Relaxed structures from a DFT study of SiH3(NiPr2) adsorbed on 4H-SiC(0001), with one H on each top Si atom

They can include metastable forms and reference structures, such as a clean host or a free molecule. Learned potentials proposed many of the starting structures, and made any amorphous part.

A slab (C54H41NSi49), relaxed in r2SCAN+rVV10 with the first 36 atoms held:
145
Lattice="10.6518 0 0 -5.3259 9.2248 0 0 0 32" pbc="T T F"
H 0 0 5
H 5.326 0 5
H 2.663 1.537 5
H 7.989 1.537 5
H 0 3.075 5
H 5.326 3.075 5
H -2.663 4.612 5
H 2.663 4.612 5
H 0 6.15 5
H 5.326 6.15 5
H -2.663 7.687 5
H 2.663 7.687 5
C 0 0 6.098
C 5.326 0 6.098
C 2.663 1.537 6.098
C 7.989 1.537 6.098
C 0 3.075 6.098
C 5.326 3.075 6.098
C -2.663 4.612 6.098
C 2.663 4.612 6.098
C 0 6.15 6.098
C 5.326 6.15 6.098
C -2.663 7.687 6.098
C 2.663 7.687 6.098
Si 3.551 0 6.729
Si 8.877 0 6.729
Si 0.888 1.537 6.729
Si 6.213 1.537 6.729
Si -1.775 3.075 6.729
Si 3.551 3.075 6.729
Si 0.888 4.612 6.729
Si 6.213 4.612 6.729
Si -1.775 6.15 6.729
Si 3.551 6.15 6.729
Si -4.438 7.687 6.729
Si 0.888 7.687 6.729
C 3.551 0 8.617
C 8.877 0 8.617
C 0.888 1.537 8.617
C 6.214 1.538 8.617
C -1.775 3.075 8.617
C 3.551 3.075 8.617
C 0.888 4.612 8.617
C 6.213 4.612 8.617
C -1.775 6.15 8.617
C 3.551 6.15 8.617
C -4.438 7.687 8.617
C 0.888 7.687 8.617
Si 0 0 9.247
Si 5.326 0 9.245
Si 2.663 1.537 9.246
Si 7.989 1.538 9.246
Si 0 3.075 9.246
Si 5.326 3.075 9.246
Si -2.663 4.612 9.246
Si 2.663 4.612 9.246
Si 0 6.149 9.245
Si 5.326 6.15 9.247
Si -2.663 7.687 9.246
Si 2.663 7.687 9.246
C 0 0 11.13
C 5.326 0 11.128
C 2.663 1.537 11.13
C 7.989 1.538 11.129
C 0 3.075 11.129
C 5.326 3.075 11.129
C -2.663 4.612 11.13
C 2.663 4.612 11.13
C 0 6.149 11.128
C 5.326 6.15 11.131
C -2.663 7.687 11.129
C 2.663 7.687 11.129
Si 1.775 0 11.765
Si 7.102 0 11.763
Si -0.887 1.537 11.765
Si 4.438 1.538 11.763
Si 1.775 3.075 11.764
Si 7.101 3.075 11.764
Si -0.888 4.612 11.763
Si 4.439 4.612 11.765
Si -3.551 6.15 11.765
Si 1.776 6.15 11.763
Si -0.888 7.687 11.761
Si 4.438 7.687 11.766
C 1.776 -0.001 13.657
C 7.102 0 13.654
C -0.887 1.538 13.657
C 4.438 1.538 13.655
C 1.775 3.075 13.657
C 7.101 3.075 13.656
C -0.888 4.612 13.655
C 4.439 4.612 13.658
C 1.776 6.149 13.655
C -3.55 6.15 13.658
C -0.888 7.687 13.651
C 4.438 7.687 13.659
Si 0 0 14.276
Si 2.663 1.537 14.274
Si 7.989 1.538 14.274
Si 0 3.076 14.274
Si 5.326 3.073 14.274
Si -2.663 4.612 14.273
Si 2.663 4.612 14.274
Si 5.326 6.15 14.276
Si -0.001 6.15 14.267
Si -2.661 7.688 14.274
Si 2.662 7.687 14.274
Si 0 9.224 14.264
H 0 0.001 15.766
H 2.663 1.539 15.764
H 7.99 1.538 15.763
H 0 3.08 15.765
H 5.327 3.069 15.766
H 2.663 4.612 15.764
H 7.989 4.61 15.764
H 5.327 6.149 15.767
H -0.003 6.154 15.756
H -2.652 7.688 15.765
H 2.654 7.687 15.766
H 0 9.219 15.752
H 6.74 0.124 17.628
H 4.034 0.201 17.669
H 0.01 7.713 17.688
H 1.17 5.534 17.767
H -1.358 5.651 17.799
H 6.713 1.737 18.335
H 4.202 1.814 18.354
C 6.686 0.67 18.572
C 4.155 0.751 18.604
C 1.205 6.219 18.618
C -1.313 6.344 18.643
H 2.131 6.794 18.562
H -2.175 7.011 18.593
C -0.012 7.143 18.623
H 7.576 0.424 19.155
H 3.27 0.576 19.218
C 5.416 0.315 19.348
H 1.236 5.609 19.525
H -1.39 5.759 19.563
N 0.036 8.12 19.721
H 5.443 0.874 20.291
Si 0.429 7.677 21.333
H -0.128 6.333 21.632
H 1.89 7.615 21.641
H -0.165 8.69 22.24
